Relaxed surfaces of MnTiSe4 (P-3m1)

Miller indices refer to the conventional cell with roughly a = 3.5 Å, c = 12.6 Å. A slab's termination, or an adsorbate's site, needn't be the most stable one. Unless it was free, the lattice is the bulk crystal's, which may come from another functional.

A (0001) slab (1 Mn, 4 Se and 1 Ti atoms, net moment 3 μB), relaxed in r2SCAN with the first 2 atoms held:
6
Lattice="3.5619 0 0 -1.7809 3.0847 0 0 0 23.8552" pbc="T T F"
Se 0 2.056 10.387
Se 1.781 1.028 13.722
Se 1.781 1.028 7.349
Ti 0 0 8.869
Mn 0 0 15.114
Se 0 2.056 16.509
